Relaxed structures from a DFT study of these cases:
- tris(acetylacetonato)ruthenium adsorbed on amorphous Ta2O5 with 4.7 OH per nm²
- the reaction O-H* + Ru(acac)3 → O-Ru(acac)2* + Hacac (Ru(acac)3 = tris(acetylacetonato)ruthenium) on amorphous Ta2O5 with 4.7 OH per nm²
- the reaction Ru(acac)3 → Ru(acac)2* + acac* (Ru(acac)3 = tris(acetylacetonato)ruthenium) on amorphous Ta2O5 with 4.7 OH per nm²

They can include metastable forms and reference structures, such as a clean host or a free molecule. Learned potentials proposed many of the starting structures, and made any amorphous part.

A slab (C15H33O72RuTa24, net moment 1 μB), relaxed in r2SCAN+rVV10 with the first 49 atoms held:
145
Lattice="11.1278 0 0 -0.443 11.4116 0 0 0 35" pbc="T T F"
H 3.724 9.519 6
H 2.882 7.387 6.176
O 2.842 9.295 6.318
O 2.924 6.495 6.567
H 0.595 9.244 6.573
H 1.854 0.684 7.546
O 0.745 9.534 7.479
H 6.773 5.905 7.679
O 9.882 7.999 7.74
O 7.698 6.181 7.752
O 4.599 10.292 7.785
O 2.536 0.328 8.125
O 4.84 5.154 8.054
Ta 2.679 9.712 8.248
Ta 3.183 6.081 8.387
O 7.596 0.341 8.471
O 9.711 10.951 8.577
H 5.228 4.592 8.747
O 1.61 5.16 8.701
O 10.525 2.332 8.774
O 10.202 5.142 8.752
Ta 9.133 6.652 8.841
O 3.209 7.957 8.753
Ta 5.841 0.005 9.033
O 1.934 2.64 8.963
Ta 10.502 9.309 9.037
O 4.866 1.625 9.154
Ta 9.224 1.087 9.33
Ta 0.372 3.85 9.551
O 7.918 2.576 9.663
O 1.227 9.526 9.707
Ta 3.028 1.444 9.814
O 8.508 8.423 9.819
O 3.427 10.754 9.916
O -0.254 7.551 10.128
O 3.652 5.792 10.381
O 8.093 5.994 10.474
O 5.946 4.169 10.618
O 5.814 10.594 10.649
Ta 7.89 4.029 10.814
O 9.86 3.814 10.904
O 9.649 0.663 11.041
O 5.704 8.032 10.97
O 10.435 9.963 11.014
O 1.763 1.004 11.234
O 3.557 2.826 11.165
O 1.224 3.877 11.188
Ta 7.494 7.897 11.373
O 2.809 8.551 11.393
Ta 0.807 8.433 11.539
Ta 4.331 4.616 11.553
Ta 4.379 9.511 11.613
Ta -0.213 11.402 12.226
O 1.218 6.756 12.39
O 7.683 9.414 12.457
O 3.781 11.196 12.53
O -0.034 2.026 12.567
O 8.016 3.505 12.588
Ta 1.962 2.709 12.715
O 10.192 8.088 12.689
O 0.977 9.974 12.736
O 5.366 5.531 12.884
Ta 10.045 3.588 12.976
O 2.925 4.586 12.952
O 9.972 5.427 12.985
O 7.685 6.822 12.988
O 4.818 8.98 13.348
O 3.586 2.28 13.68
O 9.684 11.114 13.695
O 1.639 0.866 13.778
O 0.804 3.919 13.842
Ta 1.738 5.838 13.989
Ta 3.493 0.379 14.1
Ta 9.645 7.015 14.066
O 3.09 7.115 14.187
Ta 8.166 10.165 14.157
O 6.662 11.301 14.24
Ta 6.475 5.977 14.329
O 9.433 3.186 14.762
O 0.153 6.692 14.897
O 8.63 8.475 14.918
O 2.868 10.044 14.987
O 8.321 5.693 15.129
Ta 3.976 8.521 15.131
O 6.279 4.309 15.249
O 5.632 7.231 15.318
O 4.785 0.758 15.535
H -0.01 9.439 15.739
Ta 8.018 3.781 15.849
O 2.306 5.303 15.837
Ta 6.533 0.325 16.084
O 7.342 2.037 16.153
O 5.351 9.668 16.169
O 7.937 10.664 16.163
H 1.754 4.67 16.306
H 2.864 6.848 16.626
H 6.015 9.083 16.559
O 3.196 7.771 16.715
C -0.146 9.843 16.748
H 10.392 10.756 16.682
H 8.298 10.076 16.869
H 0.857 10.07 17.111
H 4.889 5.093 17.211
O 8.562 4.25 17.577
C 10.339 8.821 17.637
H 1.053 7.8 17.752
O 9.078 8.909 17.849
O 6.511 0.164 17.972
H 8.212 5.052 18.024
C 0.038 7.8 18.13
C 5.269 5.031 18.235
H 5.989 4.215 18.29
O 7.146 6.475 18.435
C 5.889 6.333 18.631
H 4.041 10.153 18.642
H 6.369 10.866 18.563
H 1.569 5.771 18.688
H 0.152 4.695 18.797
H 4.42 4.806 18.881
C 10.795 6.747 18.951
C 5.045 7.335 19.131
C 0.612 5.609 19.183
H 3.995 7.087 19.183
O 6.57 9.156 19.326
Ru 8.187 7.934 19.431
C 5.368 8.664 19.353
O 9.667 6.622 19.564
C 4.267 9.648 19.585
H 3.362 9.15 19.928
H 0.764 5.461 20.255
H 4.579 10.411 20.299
O 9.188 9.309 20.444
O 7.395 7.057 21.031
C 9.141 9.396 21.721
H 10.048 0.055 21.862
H -0.132 10.403 21.976
C 7.62 7.464 22.218
C 9.956 10.522 22.284
C 8.421 8.557 22.577
H 5.869 6.619 23.082
H 7.309 5.627 23.242
C 6.941 6.655 23.284
H 9.902 10.568 23.369
H 8.498 8.77 23.634
H 7.112 7.057 24.28

A slab (C15H33O72RuTa24, net moment 1 μB), relaxed in r2SCAN+rVV10 with the first 49 atoms held:
145
Lattice="11.1278 0 0 -0.443 11.4116 0 0 0 35" pbc="T T F"
H 3.724 9.519 6
H 2.882 7.387 6.176
O 2.842 9.295 6.318
O 2.924 6.495 6.567
H 0.595 9.244 6.573
H 1.854 0.684 7.546
O 0.745 9.534 7.479
H 6.773 5.905 7.679
O 9.882 7.999 7.74
O 7.698 6.181 7.752
O 4.599 10.292 7.785
O 2.536 0.328 8.125
O 4.84 5.154 8.054
Ta 2.679 9.712 8.248
Ta 3.183 6.081 8.387
O 7.596 0.341 8.471
O 9.711 10.951 8.577
H 5.228 4.592 8.747
O 1.61 5.16 8.701
O 10.525 2.332 8.774
O 10.202 5.142 8.752
Ta 9.133 6.652 8.841
O 3.209 7.957 8.753
Ta 5.841 0.005 9.033
O 1.934 2.64 8.963
Ta 10.502 9.309 9.037
O 4.866 1.625 9.154
Ta 9.224 1.087 9.33
Ta 0.372 3.85 9.551
O 7.918 2.576 9.663
O 1.227 9.526 9.707
Ta 3.028 1.444 9.814
O 8.508 8.423 9.819
O 3.427 10.754 9.916
O -0.254 7.551 10.128
O 3.652 5.792 10.381
O 8.093 5.994 10.474
O 5.946 4.169 10.618
O 5.814 10.594 10.649
Ta 7.89 4.029 10.814
O 9.86 3.814 10.904
O 9.649 0.663 11.041
O 5.704 8.032 10.97
O 10.435 9.963 11.014
O 1.763 1.004 11.234
O 3.557 2.826 11.165
O 1.224 3.877 11.188
Ta 7.494 7.897 11.373
O 2.809 8.551 11.393
Ta 0.818 8.42 11.548
Ta 4.327 4.611 11.551
Ta 4.378 9.521 11.603
Ta -0.209 11.402 12.217
O 1.239 6.733 12.378
O 7.731 9.416 12.438
O 3.78 11.223 12.496
O -0.049 2.03 12.563
O 8.003 3.511 12.589
Ta 1.942 2.725 12.711
O 1.001 9.987 12.719
O 10.262 8.095 12.777
O 2.918 4.608 12.947
O 5.377 5.513 12.89
Ta 10.035 3.595 12.984
O 9.947 5.442 12.992
O 7.706 6.837 13.003
O 4.838 9.017 13.335
O 3.567 2.316 13.689
O 9.693 11.113 13.688
O 1.633 0.881 13.77
O 0.778 3.931 13.817
Ta 1.735 5.843 14.015
Ta 3.49 0.401 14.064
Ta 9.654 7.003 14.112
O 2.985 7.265 14.199
Ta 8.18 10.159 14.152
O 6.635 11.239 14.219
Ta 6.48 5.975 14.33
O 9.414 3.199 14.767
O 8.615 8.479 14.931
O 0.166 6.586 14.954
O 2.915 10.103 14.99
O 8.324 5.683 15.146
Ta 3.994 8.556 15.116
O 6.24 4.355 15.323
O 5.616 7.252 15.265
O 4.803 0.805 15.474
H 0.158 9.225 15.527
H 3.294 4.629 15.746
O 2.497 5.169 15.709
Ta 8.004 3.783 15.88
Ta 6.519 0.337 16.047
H 0.18 10.929 16.05
O 7.99 10.799 16.131
O 7.321 2.035 16.164
O 5.413 9.685 16.172
C 0.282 9.894 16.376
H 6.092 9.096 16.529
H 1.306 9.743 16.732
H 0.272 4.136 16.849
H 2.881 6.994 16.78
O 3.295 7.874 16.78
H 8.518 10.572 16.916
H 5.829 5.569 17.545
C 10.491 9.548 17.497
O 8.482 4.18 17.606
O 10.175 8.31 17.601
C 0.523 4.077 17.913
O 6.394 0.178 17.965
H 1.564 3.777 17.99
H 9.137 4.832 18.032
H 10.78 0.165 18.089
H 5.093 7.006 18.213
C 10.044 10.566 18.348
H -0.121 3.321 18.367
H 5.65 10.803 18.423
C 5.599 6.077 18.484
C 0.283 5.403 18.562
O 10.164 5.76 18.629
O 7.691 7.13 18.63
H 2.327 5.738 18.897
C 1.34 6.157 19.045
H 4.922 5.452 19.064
C 6.869 6.361 19.225
H 3.058 8.443 19.227
Ru 9.552 7.547 19.331
C 9.228 10.419 19.487
H 8.243 0.577 19.59
C 1.291 7.395 19.718
O 0.24 8.053 20.002
O 8.865 9.308 19.982
C 9.121 0.234 20.148
H 9.85 1.044 20.142
C 2.585 8.033 20.125
C 7.054 5.798 20.5
H 3.274 7.304 20.55
H 2.399 8.835 20.836
H 6.259 5.164 20.867
O 9.155 6.742 21.108
H 8.821 0.005 21.168
C 8.124 6.024 21.362
C 8.12 5.432 22.739
H 7.27 4.775 22.905
H 9.048 4.881 22.897
H 8.101 6.238 23.475

A slab (C15H33O72RuTa24, net moment 1 μB), relaxed in r2SCAN+rVV10 with the first 49 atoms held:
145
Lattice="11.1278 0 0 -0.443 11.4116 0 0 0 35" pbc="T T F"
H 3.724 9.519 6
H 2.882 7.387 6.176
O 2.842 9.295 6.318
O 2.924 6.495 6.567
H 0.595 9.244 6.573
H 1.854 0.684 7.546
O 0.745 9.534 7.479
H 6.773 5.905 7.679
O 9.882 7.999 7.74
O 7.698 6.181 7.752
O 4.599 10.292 7.785
O 2.536 0.328 8.125
O 4.84 5.154 8.054
Ta 2.679 9.712 8.248
Ta 3.183 6.081 8.387
O 7.596 0.341 8.471
O 9.711 10.951 8.577
H 5.228 4.592 8.747
O 1.61 5.16 8.701
O 10.525 2.332 8.774
O 10.202 5.142 8.752
Ta 9.133 6.652 8.841
O 3.209 7.957 8.753
Ta 5.841 0.005 9.033
O 1.934 2.64 8.963
Ta 10.502 9.309 9.037
O 4.866 1.625 9.154
Ta 9.224 1.087 9.33
Ta 0.372 3.85 9.551
O 7.918 2.576 9.663
O 1.227 9.526 9.707
Ta 3.028 1.444 9.814
O 8.508 8.423 9.819
O 3.427 10.754 9.916
O -0.254 7.551 10.128
O 3.652 5.792 10.381
O 8.093 5.994 10.474
O 5.946 4.169 10.618
O 5.814 10.594 10.649
Ta 7.89 4.029 10.814
O 9.86 3.814 10.904
O 9.649 0.663 11.041
O 5.704 8.032 10.97
O 10.435 9.963 11.014
O 1.763 1.004 11.234
O 3.557 2.826 11.165
O 1.224 3.877 11.188
Ta 7.494 7.897 11.373
O 2.809 8.551 11.393
Ta 4.362 9.516 11.543
Ta 4.324 4.607 11.553
Ta 0.796 8.413 11.578
Ta -0.208 11.393 12.224
O 7.663 9.408 12.482
O 3.81 11.173 12.519
O -0.041 2.011 12.59
O 7.973 3.501 12.565
O 1.306 6.835 12.569
Ta 1.931 2.727 12.725
O 10.208 8.057 12.712
O 1.018 9.976 12.711
O 5.374 5.517 12.87
Ta 9.989 3.566 12.996
O 2.919 4.634 12.997
O 7.691 6.835 13.021
O 9.913 5.403 13.06
O 4.831 8.921 13.274
O 3.593 2.317 13.661
O 9.738 11 13.668
O 1.683 0.869 13.777
O 0.757 3.927 13.821
Ta 3.552 0.422 14.074
Ta 1.759 5.805 14.146
Ta 9.637 7.033 14.125
O 7.442 0.307 14.155
Ta 8.146 10.193 14.172
Ta 6.513 5.872 14.32
O 2.974 7.247 14.648
O 9.276 3.116 14.708
O 0.126 6.62 14.975
O 8.724 8.535 15.004
Ta 4.196 8.593 15.053
O 3.078 10.119 15.058
O 6.417 4.17 15.154
O 8.327 5.741 15.225
O 5.003 0.87 15.335
O 5.604 7.067 15.334
O 6.153 9.68 15.337
O 2.147 5.025 15.864
Ta 6.725 0.479 15.953
Ta 8.122 3.854 16.032
H 6.49 9.166 16.082
O 8.239 10.976 16.143
H 10.669 4.199 16.366
O 7.454 2.113 16.539
H 3.068 2.547 16.706
H 1.851 5.195 16.77
H 8.507 10.408 16.869
O 9.903 4.285 16.954
H 1.55 7.704 16.982
O 4.333 8.685 17.048
H 2.321 0.988 17.061
H 4.763 7.91 17.424
C 2.825 1.847 17.513
H 5.22 10.271 17.63
O 5.775 11.076 17.622
O 7.49 4.486 17.815
H 4.885 4.668 17.79
H 3.745 1.513 17.99
O 0.76 2.853 17.956
C 1.632 7.668 18.072
H 2.613 7.255 18.304
O 0.773 5.519 18.383
C 1.884 2.526 18.458
H 1.565 8.683 18.457
C 0.565 6.775 18.608
C 6.686 4.061 18.744
Ru 10.608 4.093 18.846
C 5.362 4.753 18.773
H 5.528 5.819 18.957
C 10.583 7.314 19.249
O 9.334 2.545 19.267
H 10.568 8.39 19.355
H 4.696 4.359 19.537
H 7.557 7.521 19.51
H 7.499 0.247 19.591
C 6.988 3.032 19.598
C 8.183 2.252 19.673
O 9.293 5.359 19.658
C 9.463 6.616 19.722
C 2.252 2.759 19.796
H 3.216 2.378 20.102
H 6.174 2.68 20.218
C 8.037 0.891 20.295
C 8.305 7.38 20.297
H 9.017 0.469 20.51
O 0.306 3.876 20.637
H 8.602 8.362 20.663
C 1.474 3.361 20.786
H 7.84 6.804 21.096
H 7.439 0.942 21.206
C 1.989 3.43 22.194
H 2.982 2.996 22.29
H 2.014 4.472 22.52
H 1.3 2.905 22.858

A slab (C15H33O72RuTa24, net moment 1 μB), relaxed in r2SCAN+rVV10 with the first 49 atoms held:
145
Lattice="11.1278 0 0 -0.443 11.4116 0 0 0 35" pbc="T T F"
H 3.724 9.519 6
H 2.882 7.387 6.176
O 2.842 9.295 6.318
O 2.924 6.495 6.567
H 0.595 9.244 6.573
H 1.854 0.684 7.546
O 0.745 9.534 7.479
H 6.773 5.905 7.679
O 9.882 7.999 7.74
O 7.698 6.181 7.752
O 4.599 10.292 7.785
O 2.536 0.328 8.125
O 4.84 5.154 8.054
Ta 2.679 9.712 8.248
Ta 3.183 6.081 8.387
O 7.596 0.341 8.471
O 9.711 10.951 8.577
H 5.228 4.592 8.747
O 1.61 5.16 8.701
O 10.525 2.332 8.774
O 10.202 5.142 8.752
Ta 9.133 6.652 8.841
O 3.209 7.957 8.753
Ta 5.841 0.005 9.033
O 1.934 2.64 8.963
Ta 10.502 9.309 9.037
O 4.866 1.625 9.154
Ta 9.224 1.087 9.33
Ta 0.372 3.85 9.551
O 7.918 2.576 9.663
O 1.227 9.526 9.707
Ta 3.028 1.444 9.814
O 8.508 8.423 9.819
O 3.427 10.754 9.916
O -0.254 7.551 10.128
O 3.652 5.792 10.381
O 8.093 5.994 10.474
O 5.946 4.169 10.618
O 5.814 10.594 10.649
Ta 7.89 4.029 10.814
O 9.86 3.814 10.904
O 9.649 0.663 11.041
O 5.704 8.032 10.97
O 10.435 9.963 11.014
O 1.763 1.004 11.234
O 3.557 2.826 11.165
O 1.224 3.877 11.188
Ta 7.494 7.897 11.373
O 2.809 8.551 11.393
Ta 0.808 8.431 11.537
Ta 4.332 4.614 11.552
Ta 4.377 9.516 11.61
Ta -0.211 11.401 12.224
O 1.215 6.746 12.369
O 7.683 9.413 12.46
O 3.78 11.204 12.526
O -0.035 2.026 12.569
O 8.013 3.505 12.586
Ta 1.959 2.713 12.714
O 10.198 8.087 12.691
O 0.977 9.974 12.736
O 2.921 4.591 12.942
O 5.376 5.511 12.894
Ta 10.04 3.587 12.979
O 9.971 5.425 12.991
O 7.692 6.822 12.994
O 4.816 8.993 13.346
O 3.582 2.29 13.685
O 9.685 11.115 13.694
O 1.642 0.867 13.777
O 0.803 3.918 13.845
Ta 1.737 5.844 13.977
Ta 3.497 0.387 14.098
Ta 9.647 7.018 14.07
O 3.063 7.147 14.178
Ta 8.167 10.17 14.158
O 6.664 11.312 14.241
Ta 6.482 5.969 14.336
O 9.417 3.187 14.76
O 0.16 6.687 14.896
O 8.645 8.485 14.924
O 2.865 10.056 14.989
O 8.336 5.693 15.149
Ta 3.975 8.534 15.127
O 6.286 4.325 15.291
O 5.623 7.239 15.287
O 4.789 0.766 15.535
O 2.359 5.283 15.798
H 0.006 9.618 15.762
Ta 8.032 3.789 15.882
Ta 6.536 0.329 16.082
O 7.339 2.047 16.161
H 1.928 4.535 16.22
O 5.354 9.675 16.164
O 7.947 10.685 16.156
H 2.891 6.84 16.618
H 5.99 9.092 16.599
O 3.213 7.763 16.712
C -0.14 9.957 16.793
H 10.399 10.872 16.781
H 8.312 10.107 16.868
H 4.739 5.415 17.027
H 0.86 10.155 17.181
O 8.655 4.165 17.6
H 1.042 7.83 17.633
C 10.336 8.879 17.603
O 9.086 8.984 17.852
O 6.53 0.152 17.974
C 0.017 7.792 17.983
H 8.697 4.969 18.15
C 5.009 5.346 18.083
H 5.662 4.481 18.203
H 0.119 4.623 18.159
O 6.949 6.683 18.205
H 1.525 5.7 18.334
C 5.72 6.583 18.526
C 10.734 6.63 18.605
H 6.474 10.915 18.579
H 4.093 5.197 18.653
C 0.536 5.464 18.72
O 9.56 6.419 19.117
C 4.998 7.571 19.227
H 3.94 7.393 19.349
Ru 8.186 7.853 19.318
H 4.366 10.611 19.356
O 6.705 9.206 19.54
C 5.466 8.814 19.61
H 0.6 5.148 19.764
C 4.509 9.844 20.121
H 3.543 9.405 20.361
O 9.397 8.926 20.469
O 7.432 6.77 20.806
H 4.93 10.336 21
C 9.478 8.755 21.735
C 7.814 6.9 22.016
H 0.311 9.547 21.965
H 10.153 10.709 22.236
C 10.451 9.674 22.413
C 8.761 7.82 22.487
H 7.367 4.926 22.666
H 6.071 6.081 22.92
C 7.154 5.951 22.973
H 8.961 7.802 23.549
H 10.513 9.494 23.484
H 7.487 6.099 23.998

A slab (C15H33O72RuTa24, net moment 1 μB), relaxed in r2SCAN+rVV10 with the first 49 atoms held:
145
Lattice="11.1278 0 0 -0.443 11.4116 0 0 0 35" pbc="T T F"
H 3.724 9.519 6
H 2.882 7.387 6.176
O 2.842 9.295 6.318
O 2.924 6.495 6.567
H 0.595 9.244 6.573
H 1.854 0.684 7.546
O 0.745 9.534 7.479
H 6.773 5.905 7.679
O 9.882 7.999 7.74
O 7.698 6.181 7.752
O 4.599 10.292 7.785
O 2.536 0.328 8.125
O 4.84 5.154 8.054
Ta 2.679 9.712 8.248
Ta 3.183 6.081 8.387
O 7.596 0.341 8.471
O 9.711 10.951 8.577
H 5.228 4.592 8.747
O 1.61 5.16 8.701
O 10.525 2.332 8.774
O 10.202 5.142 8.752
Ta 9.133 6.652 8.841
O 3.209 7.957 8.753
Ta 5.841 0.005 9.033
O 1.934 2.64 8.963
Ta 10.502 9.309 9.037
O 4.866 1.625 9.154
Ta 9.224 1.087 9.33
Ta 0.372 3.85 9.551
O 7.918 2.576 9.663
O 1.227 9.526 9.707
Ta 3.028 1.444 9.814
O 8.508 8.423 9.819
O 3.427 10.754 9.916
O -0.254 7.551 10.128
O 3.652 5.792 10.381
O 8.093 5.994 10.474
O 5.946 4.169 10.618
O 5.814 10.594 10.649
Ta 7.89 4.029 10.814
O 9.86 3.814 10.904
O 9.649 0.663 11.041
O 5.704 8.032 10.97
O 10.435 9.963 11.014
O 1.763 1.004 11.234
O 3.557 2.826 11.165
O 1.224 3.877 11.188
Ta 7.494 7.897 11.373
O 2.809 8.551 11.393
Ta 4.328 4.619 11.555
Ta 0.808 8.421 11.554
Ta 4.379 9.507 11.616
Ta -0.217 11.406 12.216
O 1.226 6.772 12.445
O 7.706 9.411 12.455
O 3.759 11.184 12.52
O -0.042 2.033 12.554
O 8.017 3.512 12.589
Ta 1.954 2.713 12.713
O 10.198 8.103 12.714
O 0.983 9.982 12.733
O 5.364 5.572 12.861
Ta 10.049 3.598 12.974
O 2.931 4.586 12.967
O 9.971 5.44 12.991
O 7.703 6.832 12.993
O 4.821 8.97 13.349
O 3.568 2.258 13.669
O 9.66 11.129 13.672
O 1.603 0.864 13.776
O 0.795 3.922 13.834
Ta 3.445 0.352 14.08
Ta 1.749 5.818 14.051
Ta 9.655 7.02 14.083
O 3.103 7.101 14.246
Ta 8.172 10.149 14.158
O 6.622 11.211 14.234
Ta 6.486 5.979 14.307
O 9.432 3.197 14.764
O 0.148 6.681 14.932
O 8.649 8.489 14.963
O 2.904 10.029 14.993
O 8.324 5.696 15.138
O 6.288 4.279 15.154
Ta 4.013 8.503 15.153
O 5.674 7.245 15.312
O 4.773 0.772 15.47
Ta 8.003 3.776 15.831
H -0.384 11.094 15.818
O 2.266 5.253 15.863
Ta 6.486 0.34 16.049
H 0.867 9.835 16.005
O 7.342 2.011 16.104
O 5.377 9.682 16.199
O 7.958 10.776 16.162
H 1.794 4.652 16.456
C 0.111 10.428 16.52
H 6.063 9.11 16.564
H 4.59 3.335 16.652
H 2.931 6.882 16.757
O 3.29 7.791 16.781
H 10.513 9.715 16.928
H 8.463 10.515 16.935
H -0.124 6.087 17.281
O 8.279 4.238 17.602
C 0.707 11.216 17.645
C 4.913 3.596 17.657
H 5.279 4.622 17.675
O 0.66 0.958 17.842
H 5.735 2.931 17.936
O 6.324 0.238 17.966
H 2.081 9.652 18.093
O 2.969 2.479 18.296
O 0.711 3.899 18.365
H 8.901 4.156 18.357
C -0.121 6.095 18.373
C 1.696 10.602 18.442
H 5.346 10.989 18.413
C 3.793 3.402 18.618
H 0.818 6.571 18.674
H 10.172 6.688 18.741
C -0.137 4.695 18.905
Ru 1.286 2.207 19.302
C 2.095 11.043 19.694
C 3.746 4.199 19.773
C 10.064 4.321 19.885
H 4.542 4.924 19.876
H 3.375 9.329 19.966
O 10.623 2.025 20.222
H 9.401 5.096 20.249
O 2.126 0.697 20.289
C 9.876 3.022 20.43
C 3.054 10.219 20.503
H 7.848 2.406 20.606
O 1.774 3.397 20.829
C 2.807 4.149 20.803
H 3.92 10.83 20.768
C 8.652 2.764 21.258
H 2.58 9.925 21.442
H 8.303 3.667 21.755
H 3.851 5.654 21.95
H 8.86 1.986 21.99
C 2.956 5.039 22.002
H 2.078 5.683 22.086
H 2.989 4.426 22.905

A slab (C15H33O72RuTa24, net moment 1 μB), relaxed in r2SCAN+rVV10 with the first 49 atoms held:
145
Lattice="11.1278 0 0 -0.443 11.4116 0 0 0 35" pbc="T T F"
H 3.724 9.519 6
H 2.882 7.387 6.176
O 2.842 9.295 6.318
O 2.924 6.495 6.567
H 0.595 9.244 6.573
H 1.854 0.684 7.546
O 0.745 9.534 7.479
H 6.773 5.905 7.679
O 9.882 7.999 7.74
O 7.698 6.181 7.752
O 4.599 10.292 7.785
O 2.536 0.328 8.125
O 4.84 5.154 8.054
Ta 2.679 9.712 8.248
Ta 3.183 6.081 8.387
O 7.596 0.341 8.471
O 9.711 10.951 8.577
H 5.228 4.592 8.747
O 1.61 5.16 8.701
O 10.525 2.332 8.774
O 10.202 5.142 8.752
Ta 9.133 6.652 8.841
O 3.209 7.957 8.753
Ta 5.841 0.005 9.033
O 1.934 2.64 8.963
Ta 10.502 9.309 9.037
O 4.866 1.625 9.154
Ta 9.224 1.087 9.33
Ta 0.372 3.85 9.551
O 7.918 2.576 9.663
O 1.227 9.526 9.707
Ta 3.028 1.444 9.814
O 8.508 8.423 9.819
O 3.427 10.754 9.916
O -0.254 7.551 10.128
O 3.652 5.792 10.381
O 8.093 5.994 10.474
O 5.946 4.169 10.618
O 5.814 10.594 10.649
Ta 7.89 4.029 10.814
O 9.86 3.814 10.904
O 9.649 0.663 11.041
O 5.704 8.032 10.97
O 10.435 9.963 11.014
O 1.763 1.004 11.234
O 3.557 2.826 11.165
O 1.224 3.877 11.188
Ta 7.494 7.897 11.373
O 2.809 8.551 11.393
Ta 0.808 8.444 11.541
Ta 4.332 4.614 11.552
Ta 4.378 9.514 11.608
Ta 0.226 0.006 12.212
O 1.22 6.773 12.409
O -0.052 2.038 12.548
O 7.706 9.406 12.456
O 3.739 11.196 12.502
O 8.004 3.512 12.591
Ta 1.945 2.718 12.719
O 10.209 8.108 12.713
O 1.003 10.001 12.713
O 5.372 5.532 12.878
Ta 10.036 3.594 12.991
O 2.935 4.585 12.973
O 9.956 5.434 12.971
O 7.699 6.822 12.993
O 4.835 9.023 13.345
O 3.545 2.252 13.685
O 9.708 11.103 13.696
O 1.579 0.874 13.773
O 0.794 3.933 13.838
Ta 1.761 5.855 13.995
Ta 3.413 0.328 14.068
Ta 9.654 7.009 14.067
O 3.12 7.13 14.192
Ta 8.215 10.13 14.156
O 6.684 11.27 14.174
Ta 6.478 5.975 14.328
O 9.42 3.188 14.766
O 0.146 6.665 14.898
O 8.661 8.466 14.954
O 2.854 10.025 14.986
Ta 4.018 8.529 15.14
O 8.322 5.669 15.163
O 6.225 4.342 15.29
O 5.681 7.283 15.269
O 4.764 0.751 15.447
Ta 7.972 3.76 15.842
Ta 6.498 0.3 15.943
O 2.227 5.408 15.876
O 7.274 2.022 16.005
O 7.968 10.689 16.128
O 5.342 9.725 16.18
H 3.78 3.192 16.386
H 1.523 5.043 16.419
H 2.935 6.864 16.671
O 3.346 7.756 16.749
H 8.137 10.064 16.846
H 2.128 2.826 16.921
H 5.881 9.243 16.857
C 3.139 3.049 17.259
O 8.392 3.972 17.655
H 3.152 3.993 17.806
O 6.67 0.177 17.914
H 1.986 0.751 17.883
H 5.684 6.768 18.015
C 3.693 1.965 18.117
H 7.424 6.589 18.166
H 6.528 10.683 18.245
C 2.966 0.8 18.338
H 8.085 3.329 18.333
H 2.417 9.133 18.333
O 6.865 9.14 18.26
O 4.875 2.225 18.567
C 6.519 6.857 18.718
H 1.034 10.106 18.87
C 2.954 11.064 19.021
C 2.073 9.858 19.079
C 6.612 8.288 19.165
H 6.367 6.159 19.54
O 4.094 10.93 19.577
Ru 5.912 0.961 19.657
O 7.391 2.377 19.77
H 8.53 4.904 20.002
H 2.157 9.387 20.058
H 9.57 3.548 20.4
C 6.37 8.597 20.52
O 6.655 10.936 20.457
C 8.69 4.102 20.727
C 7.498 3.189 20.757
C 6.289 9.872 21.075
H 6.121 7.765 21.166
O 5.05 1.547 21.336
H 8.876 4.548 21.701
C 6.604 3.288 21.831
C 5.461 2.522 22.058
H 4.802 10.596 22.382
C 5.749 10.054 22.461
H 6.833 4.04 22.573
H 3.589 3.028 22.926
H 5.583 9.109 22.975
H 6.429 10.681 23.041
C 4.602 2.794 23.258
H 4.536 1.892 23.87
H 4.984 3.614 23.861
